Relaxed structures from a DFT study of F at the Σ17 (530)[001] symmetric tilt grain boundary in bcc Mo

They can include metastable forms and reference structures, such as a clean host or a free molecule. Learned potentials proposed many of the starting structures, and made any amorphous part.

A slab (FMo144), relaxed in r2SCAN with the first 24 atoms held:
145
Lattice="9.4523 0 0 4.7262 9.186 0 0 0 38.2" pbc="T T F"
Mo 6.023 6.921 17.161
Mo 9.173 6.921 17.161
Mo 12.324 6.921 17.161
Mo 4.504 4.785 17.497
Mo 7.655 4.785 17.497
Mo 10.805 4.785 17.497
Mo 2.467 2.535 18.453
Mo 5.617 2.535 18.453
Mo 8.768 2.535 18.453
Mo 0.922 0.34 18.576
Mo 4.073 0.34 18.576
Mo 7.224 0.34 18.576
Mo 3.309 4.919 19.626
Mo 6.46 4.919 19.626
Mo 9.611 4.919 19.626
Mo 4.865 7.111 19.786
Mo 8.016 7.111 19.786
Mo 11.166 7.111 19.786
Mo 2.136 0.156 20.697
Mo 5.287 0.156 20.697
Mo 8.438 0.156 20.697
Mo 3.657 2.296 21.05
Mo 6.808 2.296 21.05
Mo 9.958 2.296 21.05
F 1.202 1.094 5.699
Mo 4.327 4.017 6.46
Mo 7.528 4.01 6.455
Mo 10.652 4.445 6.544
Mo 5.925 2.106 6.9
Mo 2.809 2.157 6.862
Mo 9.042 2.159 6.857
Mo 5.918 9.008 7.457
Mo 9.095 9.101 7.483
Mo 12.201 9.098 7.484
Mo 10.641 6.909 7.897
Mo 4.344 6.984 7.929
Mo 7.496 6.984 7.932
Mo 5.922 4.777 8.425
Mo 2.777 4.779 8.46
Mo 9.066 4.777 8.46
Mo 4.357 2.589 9.028
Mo 7.488 2.586 9.029
Mo 10.649 2.619 8.98
Mo 2.764 0.435 9.507
Mo 5.919 0.418 9.525
Mo 9.078 0.434 9.506
Mo 5.923 7.441 10.066
Mo 9.059 7.446 10.069
Mo 12.236 7.447 10.068
Mo 4.357 5.297 10.616
Mo 7.492 5.296 10.617
Mo 10.652 5.304 10.614
Mo 2.771 3.132 11.166
Mo 5.921 3.129 11.171
Mo 9.07 3.133 11.167
Mo 1.195 0.979 11.689
Mo 4.346 0.973 11.712
Mo 7.495 0.972 11.713
Mo 4.346 8.012 12.226
Mo 7.494 8.011 12.226
Mo 10.647 8.007 12.231
Mo 5.925 5.85 12.778
Mo 9.074 5.852 12.782
Mo 12.228 5.852 12.781
Mo 4.348 3.68 13.321
Mo 7.5 3.68 13.321
Mo 10.651 3.68 13.319
Mo 2.764 1.525 13.869
Mo 5.915 1.524 13.87
Mo 9.068 1.526 13.869
Mo 5.919 8.549 14.398
Mo 9.069 8.547 14.401
Mo 12.221 8.547 14.402
Mo 4.371 6.405 14.927
Mo 7.524 6.405 14.927
Mo 10.674 6.404 14.928
Mo 2.801 4.206 15.452
Mo 5.952 4.204 15.455
Mo 9.103 4.205 15.453
Mo 1.132 2.082 16.063
Mo 4.282 2.082 16.062
Mo 7.433 2.082 16.062
Mo 7.426 9.074 16.513
Mo 10.576 9.074 16.513
Mo 13.728 9.074 16.514
Mo 5.074 4.442 21.68
Mo 8.225 4.442 21.68
Mo 11.376 4.442 21.68
Mo 3.503 6.64 22.147
Mo 6.654 6.64 22.147
Mo 9.805 6.64 22.148
Mo 5.166 8.766 22.747
Mo 8.316 8.766 22.747
Mo 11.467 8.766 22.747
Mo 2.012 1.774 23.276
Mo 5.163 1.774 23.276
Mo 8.314 1.774 23.276
Mo 3.562 3.918 23.8
Mo 6.713 3.918 23.8
Mo 9.864 3.918 23.8
Mo 5.135 6.084 24.33
Mo 8.286 6.084 24.33
Mo 11.436 6.083 24.33
Mo 6.718 8.24 24.885
Mo 9.869 8.24 24.885
Mo 13.019 8.24 24.885
Mo 3.568 1.225 25.427
Mo 6.719 1.225 25.427
Mo 9.87 1.225 25.427
Mo 1.989 3.378 25.973
Mo 5.14 3.378 25.973
Mo 8.291 3.378 25.973
Mo 3.564 5.528 26.489
Mo 6.715 5.528 26.489
Mo 9.866 5.528 26.489
Mo 5.139 7.698 27.032
Mo 8.29 7.698 27.033
Mo 11.441 7.698 27.032
Mo 1.993 0.67 27.6
Mo 5.144 0.67 27.6
Mo 8.295 0.67 27.6
Mo 3.565 2.816 28.148
Mo 6.716 2.816 28.148
Mo 9.867 2.816 28.148
Mo 5.139 4.987 28.664
Mo 8.29 4.987 28.664
Mo 11.441 4.987 28.664
Mo 6.718 7.14 29.167
Mo 9.869 7.14 29.167
Mo 13.02 7.14 29.167
Mo 0.416 0.146 29.788
Mo 3.567 0.146 29.788
Mo 6.717 0.146 29.788
Mo 1.988 2.347 30.269
Mo 5.139 2.347 30.269
Mo 8.29 2.347 30.269
Mo 3.566 4.476 30.733
Mo 6.717 4.476 30.733
Mo 9.867 4.476 30.733
Mo 5.143 6.654 31.291
Mo 8.293 6.654 31.291
Mo 11.444 6.654 31.291
Mo 6.723 8.612 31.711
Mo 9.874 8.612 31.711
Mo 13.025 8.612 31.711
